Relaxed structures: P-62m TaN(10-10) on Fm-3m ScAs(100)

6 cells of TaN(10-10) on 6 of ScAs(100), with [0001] along [01-3]; the film is strained by +2.4% and −3.2% in the plane and +0.4% along its normal. The learned potential PET-MAD placed the film on the substrate, for up to three pairs of terminations. DFT then relaxed up to 6 Å on each side of the interface, with the rest of the substrate held and the rest of the film rigid, and the same atoms of each slab alone.

The interface (30 As, 54 N, 30 Sc and 54 Ta atoms), relaxed in r2SCAN+rVV10:
168
Lattice="3.868 7.7361 0 -7.7361 7.7361 0 0 0 38.4" pbc="T T F"
As -1.932 1.936 6.58
As -5.8 5.804 6.58
As -1.932 5.804 6.58
As 1.936 5.804 6.58
As -5.8 9.672 6.58
As -1.932 9.672 6.58
Sc -0.002 0.005 6.76
Sc -3.87 3.873 6.76
Sc -0.002 3.873 6.76
Sc -3.87 7.741 6.76
Sc -0.002 7.741 6.76
Sc -3.87 11.609 6.76
As -0.001 0.001 9.399
Sc -1.934 1.936 9.378
As -3.869 3.869 9.399
As -0.001 3.869 9.399
Sc -5.802 5.804 9.378
Sc -1.934 5.804 9.378
Sc 1.934 5.804 9.378
As -3.869 7.737 9.399
As -0.001 7.737 9.399
Sc -5.802 9.672 9.378
Sc -1.934 9.672 9.378
As -3.869 11.605 9.399
Sc 0 0 12.117
As -1.934 1.934 12.117
Sc -3.868 3.868 12.117
Sc 0 3.868 12.117
As -5.802 5.802 12.117
As -1.934 5.802 12.117
As 1.934 5.802 12.117
Sc -3.868 7.736 12.117
Sc 0 7.736 12.117
As -5.802 9.67 12.117
As -1.934 9.67 12.117
Sc -3.868 11.604 12.117
As 3.843 7.733 14.743
Sc -1.947 1.964 14.795
As -3.863 3.898 14.754
Sc 1.941 5.696 14.847
Sc -5.805 5.815 14.767
Sc -1.915 5.883 14.81
As -0.028 3.893 14.947
As 0.045 7.703 14.905
As -3.869 7.802 14.918
Sc -1.934 9.642 14.866
Sc -5.797 9.677 14.866
As -3.842 11.536 14.997
Sc -3.807 4.188 17.305
Sc 3.744 7.535 17.279
As -5.764 5.932 17.402
As 1.874 9.72 17.488
As -2.042 6.236 17.614
As 2.079 5.392 17.741
Sc 0.438 7.558 17.667
As -6.291 9.654 17.79
Sc -0.403 4.01 17.905
As -1.451 9.627 17.907
Sc -3.276 11.503 18.136
Sc -4.207 8.018 18.394
N -0.73 4.58 20.049
Ta -2.461 5.546 20.044
N 0.435 7.281 20.047
Ta 0.108 10.683 20.018
Ta -5.763 10.888 20.034
Ta -4.518 13.504 20.049
N -5.33 7.335 20.094
Ta -1.304 8.183 20.073
Ta -7.034 8.334 20.073
N -4.048 9.885 20.051
N -2.84 12.438 20.078
N 1.804 9.788 20.204
Ta -5.535 5.73 21.446
Ta -0.986 3.112 21.544
Ta 0.289 5.706 21.479
Ta -4.22 8.31 21.515
Ta 1.563 8.291 21.527
Ta -2.959 10.896 21.498
N -3.491 6.175 21.741
N -0.9 11.347 21.709
N -0.253 1.053 21.82
N 1.059 3.636 21.795
N 2.309 6.219 21.796
N -2.193 8.785 21.786
N -1.231 4.931 22.768
N -5.733 7.505 22.779
N 0.039 7.507 22.779
N -4.445 10.095 22.786
N 1.342 10.092 22.815
N -3.15 12.684 22.772
Ta -3.265 4.414 23.003
Ta -1.972 6.982 23.018
Ta -6.459 9.574 23.048
Ta -0.68 9.576 23.026
Ta -5.175 12.158 23.041
Ta -3.886 14.732 23.034
N 0.13 0.819 24.542
Ta -1.638 1.838 24.546
N 1.416 3.403 24.541
Ta -0.352 4.421 24.532
N -3.101 5.97 24.529
N 2.704 5.982 24.54
Ta -4.861 6.996 24.535
Ta 0.933 6.996 24.53
N -1.81 8.551 24.534
Ta -3.568 9.576 24.537
N -0.524 11.138 24.529
Ta -2.282 12.159 24.533
Ta -3.26 4.426 26.033
Ta -1.97 7.005 26.033
Ta -6.483 9.583 26.033
Ta -0.681 9.583 26.033
Ta -5.194 12.162 26.033
Ta -3.904 14.741 26.033
N -1.232 4.92 26.3
N -5.744 7.498 26.3
N 0.058 7.498 26.3
N -4.455 10.077 26.3
N 1.347 10.077 26.3
N -3.166 12.656 26.3
N -0.266 1.051 27.273
N 1.023 3.629 27.273
N -3.49 6.208 27.273
N 2.312 6.208 27.273
N -2.2 8.787 27.273
N -0.911 11.365 27.273
Ta -0.999 3.127 27.548
Ta -5.511 5.705 27.548
Ta 0.29 5.705 27.548
Ta -4.222 8.284 27.548
Ta 1.58 8.284 27.548
Ta -2.933 10.863 27.548
Ta -2.607 5.698 29.028
Ta -7.12 8.277 29.028
Ta -1.317 8.277 29.028
Ta -5.83 10.855 29.028
Ta -0.028 10.855 29.028
Ta -4.541 13.434 29.028
N -0.835 4.684 29.065
N -5.348 7.263 29.065
N 0.455 7.263 29.065
N -4.058 9.841 29.065
N 1.744 9.841 29.065
N -2.769 12.42 29.065
Ta -0.946 3.098 30.559
Ta -5.459 5.677 30.559
Ta 0.343 5.677 30.559
Ta -4.17 8.255 30.559
Ta 1.633 8.255 30.559
Ta -2.88 10.834 30.559
N -0.214 1.007 30.895
N 1.075 3.586 30.895
N -3.438 6.165 30.895
N 2.365 6.165 30.895
N -2.148 8.743 30.895
N -0.859 11.322 30.895
Ta -3.046 4.296 31.844
Ta -1.756 6.875 31.844
Ta -6.269 9.453 31.844
Ta -0.467 9.453 31.844
Ta -4.98 12.032 31.844
Ta -3.69 14.611 31.844
N -1.112 4.887 31.858
N -5.625 7.466 31.858
N 0.177 7.466 31.858
N -4.335 10.044 31.858
N 1.467 10.044 31.858
N -3.046 12.623 31.858

The strained slab of P-62m TaN(10-10) alone (54 N and 54 Ta atoms), relaxed in r2SCAN+rVV10:
108
Lattice="3.868 7.7361 0 -7.7361 7.7361 0 0 0 25.6" pbc="T T F"
Ta -2.527 5.69 6.922
Ta -7.04 8.268 6.922
Ta -1.238 8.268 6.922
Ta -5.75 10.847 6.922
Ta 0.052 10.847 6.922
Ta -4.461 13.426 6.922
N -0.87 4.726 6.995
N -5.383 7.304 6.995
N 0.42 7.304 6.995
N -4.093 9.883 6.995
N 1.709 9.883 6.995
N -2.804 12.462 6.995
Ta -1.022 3.166 8.365
Ta -5.534 5.745 8.365
Ta 0.268 5.745 8.365
Ta -4.245 8.323 8.365
Ta 1.557 8.323 8.365
Ta -2.956 10.902 8.365
N -0.24 1.055 8.629
N 1.049 3.634 8.629
N -3.464 6.213 8.629
N 2.338 6.213 8.629
N -2.174 8.791 8.629
N -0.885 11.37 8.629
N -1.226 4.953 9.675
N -5.738 7.531 9.675
N 0.064 7.531 9.675
N -4.449 10.11 9.675
N 1.353 10.11 9.675
N -3.16 12.689 9.675
Ta -3.247 4.434 9.907
Ta -1.958 7.013 9.907
Ta -6.47 9.592 9.907
Ta -0.668 9.592 9.907
Ta -5.181 12.17 9.907
Ta -3.892 14.749 9.907
N 0.128 0.838 11.412
Ta -1.636 1.857 11.418
N 1.418 3.417 11.412
Ta -0.347 4.436 11.418
N -3.095 5.995 11.412
N 2.707 5.996 11.412
Ta -4.86 7.015 11.418
Ta 0.942 7.015 11.418
N -1.806 8.574 11.412
Ta -3.57 9.594 11.418
N -0.516 11.153 11.412
Ta -2.281 12.172 11.418
Ta -3.256 4.443 12.912
Ta -1.967 7.022 12.912
Ta -6.479 9.601 12.912
Ta -0.677 9.601 12.912
Ta -5.19 12.179 12.912
Ta -3.901 14.758 12.912
N -1.228 4.937 13.18
N -5.741 7.516 13.18
N 0.062 7.516 13.18
N -4.451 10.094 13.18
N 1.351 10.094 13.18
N -3.162 12.673 13.18
N -0.263 1.068 14.152
N 1.027 3.647 14.152
N -3.486 6.225 14.152
N 2.316 6.225 14.152
N -2.197 8.804 14.152
N -0.907 11.383 14.152
Ta -0.995 3.144 14.428
Ta -5.508 5.723 14.428
Ta 0.294 5.723 14.428
Ta -4.219 8.301 14.428
Ta 1.583 8.301 14.428
Ta -2.929 10.88 14.428
N -2.121 2.123 15.944
N -0.831 4.701 15.944
Ta -2.603 5.715 15.907
N -5.344 7.28 15.944
N 0.458 7.28 15.944
Ta -7.116 8.294 15.907
Ta -1.314 8.294 15.907
N -4.055 9.859 15.944
Ta -5.827 10.873 15.907
Ta -0.024 10.873 15.907
N -2.765 12.437 15.944
Ta -4.537 13.451 15.907
Ta -0.943 3.115 17.439
Ta -5.455 5.694 17.439
Ta 0.347 5.694 17.439
Ta -4.166 8.273 17.439
Ta 1.636 8.273 17.439
Ta -2.877 10.851 17.439
N -0.211 1.024 17.774
N 1.079 3.603 17.774
N -3.434 6.182 17.774
N 2.368 6.182 17.774
N -2.145 8.76 17.774
N -0.855 11.339 17.774
Ta -3.042 4.313 18.723
N -1.108 4.904 18.738
Ta -1.753 6.892 18.723
N -5.621 7.483 18.738
N 0.181 7.483 18.738
Ta -6.265 9.471 18.723
Ta -0.463 9.471 18.723
N -4.332 10.062 18.738
N 1.47 10.062 18.738
Ta -4.976 12.049 18.723
N -3.042 12.64 18.738
Ta -3.687 14.628 18.723

The interface (30 As, 54 N, 30 Sc and 54 Ta atoms), relaxed in r2SCAN+rVV10:
168
Lattice="3.868 7.7361 0 -7.7361 7.7361 0 0 0 38.4" pbc="T T F"
As -1.932 1.936 6.55
As -5.8 5.804 6.55
As -1.932 5.804 6.55
As 1.936 5.804 6.55
As -5.8 9.672 6.55
As -1.932 9.672 6.55
Sc -0.002 0.005 6.731
Sc -3.87 3.873 6.731
Sc -0.002 3.873 6.731
Sc -3.87 7.741 6.731
Sc -0.002 7.741 6.731
Sc -3.87 11.609 6.731
Sc -1.934 1.936 9.348
Sc -5.802 5.804 9.348
Sc -1.934 5.804 9.348
Sc 1.934 5.804 9.348
Sc -5.802 9.672 9.348
Sc -1.934 9.672 9.348
As -0.001 0.001 9.37
As -3.869 3.869 9.37
As -0.001 3.869 9.37
As -3.869 7.737 9.37
As -0.001 7.737 9.37
As -3.869 11.605 9.37
Sc 0 0 12.088
As -1.934 1.934 12.088
Sc -3.868 3.868 12.088
Sc 0 3.868 12.088
As -5.802 5.802 12.088
As -1.934 5.802 12.088
As 1.934 5.802 12.088
Sc -3.868 7.736 12.088
Sc 0 7.736 12.088
As -5.802 9.67 12.088
As -1.934 9.67 12.088
Sc -3.868 11.604 12.088
As -0.031 3.879 14.735
Sc -1.932 5.883 14.748
As -3.829 3.843 14.759
Sc 1.912 5.8 14.801
As -3.883 7.792 14.769
Sc 1.955 9.565 14.819
Sc -5.831 9.701 14.802
Sc -1.914 9.709 14.788
Sc -1.906 13.484 14.836
As -3.838 15.393 14.826
As -0.008 7.759 14.899
As -3.877 11.623 14.959
Sc -0.159 3.792 17.305
Sc -3.45 3.921 17.318
Sc -3.849 7.939 17.362
As -1.919 5.981 17.452
Sc -3.727 15.18 17.492
As 2.056 9.497 17.638
As -5.98 9.669 17.615
As 1.673 5.757 17.669
As -1.875 9.981 17.688
As -5.476 5.671 17.9
Sc -4.033 11.651 17.936
Sc -0.078 7.887 18.183
Ta -0.272 1.365 19.841
Ta -3.485 6.349 19.862
Ta -0.986 11.506 19.894
Ta 1.089 3.814 19.96
N -2.869 4.285 20.047
Ta 2.355 6.438 20.017
Ta -2.282 8.926 19.997
N -4.617 12.044 20.035
N -1.48 6.999 20.123
N -0.222 9.414 20.117
N -3.448 14.761 20.058
N -6.08 9.55 20.337
N -0.596 3.115 21.047
N -5.099 5.633 21.035
N 0.711 5.617 21.034
N -3.844 8.164 21.09
N 2.041 8.283 21.057
N -2.529 10.778 21.08
Ta -1.314 5.128 21.316
Ta 1.262 10.29 21.339
Ta -5.843 7.718 21.366
Ta 0.02 7.699 21.369
Ta -4.528 10.276 21.42
Ta -3.218 12.849 21.363
Ta 0.301 2.557 22.822
N -2.447 4.116 22.834
Ta -4.216 5.129 22.82
Ta 1.588 5.145 22.836
Ta 2.889 7.74 22.843
Ta -1.633 10.278 22.843
N -1.153 6.675 22.854
Ta -2.926 7.687 22.856
N -5.668 9.258 22.912
N 0.145 9.271 22.861
N -4.376 11.857 22.863
N -3.085 14.434 22.855
Ta -1.305 5.127 24.34
Ta -0.011 7.704 24.349
Ta 1.279 10.288 24.345
Ta -5.812 7.702 24.366
Ta -4.524 10.288 24.369
Ta -3.239 12.871 24.35
N -0.563 3.06 24.608
N -5.077 5.629 24.612
N 0.721 5.639 24.619
N -3.791 8.211 24.629
N 2.011 8.219 24.623
N -2.5 10.796 24.621
N -2.824 4.34 25.592
N -1.534 6.918 25.592
N -6.047 9.497 25.592
N -0.245 9.497 25.592
N -4.758 12.076 25.592
N -3.468 14.655 25.592
Ta -0.337 1.268 25.861
Ta 0.953 3.847 25.861
Ta -3.56 6.426 25.861
Ta 2.242 6.426 25.861
Ta -2.271 9.004 25.861
Ta -0.982 11.583 25.861
Ta -1.933 3.834 27.349
Ta -0.643 6.413 27.349
Ta -5.156 8.992 27.349
Ta 0.646 8.992 27.349
Ta -3.867 11.57 27.349
Ta -2.577 14.149 27.349
N -0.18 2.825 27.376
N -4.693 5.404 27.376
N 1.109 5.404 27.376
N -3.404 7.983 27.376
N 2.398 7.983 27.376
N -2.115 10.561 27.376
Ta -0.314 1.253 28.872
Ta 0.976 3.831 28.872
Ta -3.537 6.41 28.872
Ta 2.265 6.41 28.872
Ta -2.247 8.989 28.872
Ta -0.958 11.567 28.872
N -2.794 4.335 29.095
N -1.504 6.914 29.095
N -6.017 9.492 29.095
N -0.215 9.492 29.095
N -4.728 12.071 29.095
N -3.439 14.65 29.095
N -0.516 3.034 30.189
N -5.029 5.612 30.189
N 0.773 5.612 30.189
N -3.74 8.191 30.189
N 2.062 8.191 30.189
N -2.45 10.77 30.189
Ta -1.317 5.147 30.41
Ta -5.83 7.725 30.41
Ta -0.028 7.725 30.41
Ta -4.54 10.304 30.41
Ta 1.262 10.304 30.41
Ta -3.251 12.883 30.41
N -2.522 4.152 31.774
N -1.232 6.731 31.774
N -5.745 9.31 31.774
N 0.057 9.31 31.774
N -4.455 11.888 31.774
N -3.166 14.467 31.774
Ta 0.382 2.549 31.911
Ta -4.131 5.128 31.911
Ta 1.671 5.128 31.911
Ta -2.842 7.706 31.911
Ta 2.96 7.706 31.911
Ta -1.552 10.285 31.911

The strained slab of P-62m TaN(10-10) alone (54 N and 54 Ta atoms), relaxed in r2SCAN+rVV10:
108
Lattice="3.868 7.7361 0 -7.7361 7.7361 0 0 0 25.6" pbc="T T F"
Ta -0.228 1.191 6.83
Ta 1.061 3.77 6.83
Ta -3.451 6.349 6.83
Ta 2.35 6.349 6.83
Ta -2.162 8.927 6.83
Ta -0.873 11.506 6.83
N -2.805 4.362 6.973
N -1.516 6.941 6.973
N -6.029 9.52 6.973
N -0.227 9.52 6.973
N -4.739 12.098 6.973
N -3.45 14.677 6.973
N -0.593 3.053 7.84
N -5.106 5.632 7.84
N 0.696 5.632 7.84
N -3.817 8.211 7.84
N 1.985 8.211 7.84
N -2.527 10.789 7.84
Ta -1.292 5.117 8.205
Ta -5.804 7.696 8.205
Ta -0.002 7.696 8.205
Ta -4.515 10.274 8.205
Ta 1.287 10.274 8.205
Ta -3.226 12.853 8.205
Ta 0.301 2.552 9.659
N -2.445 4.108 9.695
Ta -4.212 5.13 9.659
Ta 1.59 5.13 9.659
N -1.155 6.687 9.695
Ta -2.922 7.709 9.659
Ta 2.88 7.709 9.659
N -5.668 9.266 9.695
N 0.134 9.266 9.695
Ta -1.633 10.288 9.659
N -4.379 11.844 9.695
N -3.089 14.423 9.695
Ta -1.298 5.12 11.192
Ta -5.811 7.699 11.192
Ta -0.009 7.699 11.192
Ta -4.521 10.277 11.192
Ta 1.281 10.277 11.192
Ta -3.232 12.856 11.192
N -0.563 3.049 11.442
N -5.075 5.628 11.442
N 0.727 5.628 11.442
N -3.786 8.207 11.442
N 2.016 8.207 11.442
N -2.497 10.785 11.442
N -2.821 4.331 12.421
N -1.532 6.91 12.421
N -6.044 9.488 12.421
N -0.242 9.488 12.421
N -4.755 12.067 12.421
N -3.465 14.646 12.421
Ta -0.334 1.26 12.69
Ta 0.955 3.838 12.69
Ta -3.557 6.417 12.69
Ta 2.245 6.417 12.69
Ta -2.268 8.996 12.69
Ta -0.979 11.574 12.69
N -0.178 2.817 14.205
Ta -1.93 3.826 14.178
N -4.69 5.395 14.205
N 1.112 5.395 14.205
Ta -0.64 6.404 14.178
N -3.401 7.974 14.205
N 2.401 7.974 14.205
Ta -5.153 8.983 14.178
Ta 0.649 8.983 14.178
N -2.112 10.553 14.205
Ta -3.864 11.562 14.178
Ta -2.574 14.14 14.178
Ta -0.311 1.244 15.701
Ta 0.979 3.823 15.701
Ta -3.534 6.401 15.701
Ta 2.268 6.401 15.701
Ta -2.245 8.98 15.701
Ta -0.955 11.559 15.701
N -2.791 4.326 15.924
N -1.502 6.905 15.924
N -6.014 9.484 15.924
N -0.212 9.484 15.924
N -4.725 12.062 15.924
N -3.436 14.641 15.924
N -0.513 3.025 17.018
N -5.026 5.604 17.018
N 0.776 5.604 17.018
N -3.737 8.182 17.018
N 2.065 8.182 17.018
N -2.447 10.761 17.018
Ta -1.314 5.138 17.238
Ta -5.827 7.717 17.238
Ta -0.025 7.717 17.238
Ta -4.537 10.295 17.238
Ta 1.265 10.295 17.238
Ta -3.248 12.874 17.238
N -2.519 4.144 18.603
N -1.229 6.722 18.603
N -5.742 9.301 18.603
N 0.06 9.301 18.603
N -4.453 11.88 18.603
N -3.163 14.458 18.603
Ta 0.385 2.54 18.74
Ta -4.128 5.119 18.74
Ta 1.674 5.119 18.74
Ta -2.839 7.698 18.74
Ta 2.963 7.698 18.74
Ta -1.549 10.276 18.74

The interface (30 As, 54 N, 30 Sc and 54 Ta atoms), relaxed in r2SCAN+rVV10:
168
Lattice="3.868 7.7361 0 -7.7361 7.7361 0 0 0 40.32" pbc="T T F"
As -1.932 1.936 7.343
As -5.8 5.804 7.343
As -1.932 5.804 7.343
As 1.936 5.804 7.343
As -5.8 9.672 7.343
As -1.932 9.672 7.343
Sc -0.002 0.005 7.523
Sc -3.87 3.873 7.523
Sc -0.002 3.873 7.523
Sc -3.87 7.741 7.523
Sc -0.002 7.741 7.523
Sc -3.87 11.609 7.523
Sc -1.934 1.936 10.141
Sc -5.802 5.804 10.141
Sc -1.934 5.804 10.141
Sc 1.934 5.804 10.141
Sc -5.802 9.672 10.141
Sc -1.934 9.672 10.141
As -0.001 0.001 10.162
As -3.869 3.869 10.162
As -0.001 3.869 10.162
As -3.869 7.737 10.162
As -0.001 7.737 10.162
As -3.869 11.605 10.162
Sc 0 0 12.88
As -1.934 1.934 12.88
Sc -3.868 3.868 12.88
Sc 0 3.868 12.88
As -5.802 5.802 12.88
As -1.934 5.802 12.88
As 1.934 5.802 12.88
Sc -3.868 7.736 12.88
Sc 0 7.736 12.88
As -5.802 9.67 12.88
As -1.934 9.67 12.88
Sc -3.868 11.604 12.88
Sc -1.932 1.989 15.542
Sc -5.789 5.837 15.543
As 3.846 7.736 15.548
As -3.866 3.901 15.572
Sc 1.953 5.703 15.629
Sc -1.909 5.843 15.602
As 0.045 7.698 15.622
Sc -1.883 9.613 15.598
Sc -5.815 9.688 15.597
As -3.815 11.536 15.635
As -0.009 3.901 15.653
As -3.853 7.79 15.683
Sc 3.788 7.723 18.149
As -1.883 2.102 18.219
Sc -3.849 4.048 18.203
As -5.844 5.854 18.213
Sc 0.478 7.754 18.282
Sc -3.625 11.348 18.337
As -6.038 9.767 18.389
As 2.162 5.597 18.538
As -1.986 6.099 18.508
Sc -4.087 7.801 18.638
As -1.598 9.535 18.827
Sc -0.112 4.044 19.147
N 0.822 8.141 20.515
N -3.65 11.003 20.526
N -4.744 8.202 20.598
N -1.568 3.163 20.66
N -0.347 5.609 20.679
Ta -1.08 7.586 20.813
Ta 0.347 10.165 20.781
N -2.334 13.387 20.813
Ta -2.317 5.007 20.911
Ta -6.644 7.542 20.93
Ta -5.433 10.186 20.878
Ta -4.308 12.958 20.877
Ta 1.796 7.696 22.22
Ta -2.695 10.306 22.231
Ta -0.717 2.529 22.298
N -3.492 4.015 22.333
Ta 0.559 5.107 22.329
N -2.213 6.638 22.342
Ta -3.93 7.691 22.33
N -6.673 9.223 22.31
N -0.948 9.244 22.267
N -5.42 11.826 22.325
Ta -1.367 12.806 22.364
N -4.167 14.456 22.369
Ta -2.371 5.091 23.843
Ta -6.893 7.707 23.839
Ta -1.081 7.684 23.808
Ta 0.208 10.245 23.799
Ta -5.58 10.276 23.823
Ta -4.31 12.858 23.838
N 0.953 8.189 24.041
N -1.622 3.026 24.076
N -0.347 5.614 24.094
N -4.851 8.197 24.094
N -3.546 10.775 24.052
N -2.283 13.356 24.107
N 0.621 1.755 25.066
N -3.895 4.312 25.063
N 1.909 4.331 25.069
N -2.602 6.905 25.065
N 3.193 6.915 25.076
N -1.31 9.477 25.055
Ta -0.11 3.818 25.325
Ta -4.624 6.402 25.326
Ta 1.175 6.404 25.319
Ta -3.33 8.979 25.318
Ta 2.463 8.979 25.313
Ta -2.044 11.554 25.317
N -1.242 2.805 26.823
Ta -3.004 3.806 26.821
N 0.048 5.384 26.823
Ta -1.715 6.385 26.821
N -4.465 7.962 26.823
N 1.337 7.962 26.823
Ta -6.228 8.963 26.821
Ta -0.426 8.963 26.821
N -3.176 10.541 26.823
Ta -4.938 11.542 26.821
N -1.886 13.12 26.823
Ta -3.649 14.121 26.821
Ta -0.102 3.815 28.336
Ta -4.615 6.394 28.336
Ta 1.187 6.394 28.336
Ta -3.326 8.973 28.336
Ta 2.476 8.973 28.336
Ta -2.036 11.552 28.336
N 0.635 1.737 28.578
N -3.878 4.316 28.578
N 1.924 4.316 28.578
N -2.589 6.895 28.578
N 3.213 6.895 28.578
N -1.3 9.474 28.578
N -1.609 3.029 29.606
N -0.32 5.608 29.606
N -4.833 8.186 29.606
N 0.97 8.186 29.606
N -3.543 10.765 29.606
N -2.254 13.344 29.606
Ta -2.356 5.103 29.815
Ta -6.869 7.681 29.815
Ta -1.066 7.681 29.815
Ta -5.579 10.26 29.815
Ta 0.223 10.26 29.815
Ta -4.29 12.839 29.815
N -3.495 4.072 31.327
N -2.206 6.65 31.327
N -6.718 9.229 31.327
N -0.916 9.229 31.327
N -5.429 11.808 31.327
N -4.14 14.386 31.327
Ta -0.727 2.526 31.396
Ta 0.562 5.104 31.396
Ta -3.95 7.683 31.396
Ta 1.852 7.683 31.396
Ta -2.661 10.262 31.396
Ta -1.372 12.84 31.396
Ta -2.168 4.983 32.695
Ta -6.681 7.561 32.695
Ta -0.879 7.561 32.695
Ta -5.391 10.14 32.695
Ta 0.411 10.14 32.695
Ta -4.102 12.719 32.695
N -1.63 3.097 33.069
N -0.341 5.676 33.069
N -4.854 8.254 33.069
N 0.948 8.254 33.069
N -3.564 10.833 33.069
N -2.275 13.412 33.069

The strained slab of P-62m TaN(10-10) alone (54 N and 54 Ta atoms), relaxed in r2SCAN+rVV10:
108
Lattice="3.868 7.7361 0 -7.7361 7.7361 0 0 0 25.6" pbc="T T F"
N -1.809 3.234 6.469
N -0.52 5.812 6.47
N -5.032 8.391 6.47
N 0.77 8.39 6.469
N -3.743 10.969 6.47
N -2.454 13.548 6.469
Ta -2.232 5.055 6.966
Ta -6.744 7.633 6.966
Ta -0.943 7.634 6.966
Ta -5.456 10.213 6.966
Ta 0.348 10.212 6.966
Ta -4.165 12.79 6.966
Ta -0.774 2.584 8.178
Ta 0.516 5.162 8.179
Ta -3.997 7.741 8.178
Ta 1.805 7.741 8.178
Ta -2.708 10.319 8.178
Ta -1.418 12.899 8.178
N -3.536 4.155 8.374
N -2.247 6.734 8.375
N -6.76 9.313 8.375
N -0.958 9.313 8.374
N -5.47 11.891 8.375
N -4.181 14.47 8.374
Ta -2.364 5.162 9.827
Ta -6.877 7.741 9.827
Ta -1.074 7.741 9.827
Ta -5.587 10.32 9.827
Ta 0.215 10.32 9.827
Ta -4.298 12.899 9.827
N -1.597 3.063 10.013
N -0.307 5.642 10.013
N -4.82 8.221 10.013
N 0.982 8.221 10.013
N -3.53 10.799 10.013
N -2.241 13.378 10.013
N 0.623 1.795 11.053
N -3.89 4.374 11.053
N 1.912 4.374 11.053
N -2.6 6.952 11.054
N 3.202 6.952 11.053
N -1.311 9.531 11.053
Ta -0.105 3.861 11.293
Ta -4.617 6.44 11.293
Ta 1.185 6.44 11.293
Ta -3.328 9.018 11.293
Ta 2.474 9.018 11.293
Ta -2.039 11.597 11.293
N -1.236 2.846 12.801
Ta -2.999 3.848 12.799
N 0.053 5.425 12.801
Ta -1.71 6.426 12.799
N -4.46 8.004 12.801
N 1.343 8.004 12.801
Ta -6.223 9.005 12.799
Ta -0.42 9.005 12.799
N -3.17 10.582 12.801
Ta -4.933 11.584 12.799
N -1.881 13.161 12.801
Ta -3.644 14.162 12.799
Ta -0.097 3.857 14.314
Ta -4.61 6.436 14.314
Ta 1.192 6.436 14.314
Ta -3.32 9.014 14.314
Ta 2.482 9.014 14.314
Ta -2.031 11.593 14.314
N 0.64 1.779 14.556
N -3.873 4.358 14.556
N 1.929 4.358 14.556
N -2.583 6.936 14.556
N 3.219 6.936 14.556
N -1.294 9.515 14.556
N -1.604 3.071 15.584
N -0.315 5.649 15.584
N -4.827 8.228 15.584
N 0.975 8.228 15.584
N -3.538 10.807 15.584
N -2.249 13.385 15.584
Ta -2.35 5.144 15.793
Ta -6.863 7.723 15.793
Ta -1.061 7.723 15.793
Ta -5.574 10.302 15.793
Ta 0.228 10.302 15.793
Ta -4.285 12.88 15.793
N -3.49 4.113 17.305
N -2.2 6.692 17.305
N -6.713 9.271 17.305
N -0.911 9.271 17.305
N -5.424 11.849 17.305
N -4.134 14.428 17.305
Ta -0.722 2.567 17.374
Ta 0.568 5.146 17.374
Ta -3.945 7.724 17.374
Ta 1.857 7.724 17.374
Ta -2.656 10.303 17.374
Ta -1.367 12.882 17.374
Ta -2.163 5.024 18.673
Ta -6.675 7.603 18.673
Ta -0.873 7.603 18.673
Ta -5.386 10.182 18.673
Ta 0.416 10.182 18.673
Ta -4.097 12.76 18.673
N -1.625 3.139 19.047
N -0.336 5.717 19.047
N -4.848 8.296 19.047
N 0.954 8.296 19.047
N -3.559 10.875 19.047
N -2.27 13.453 19.047
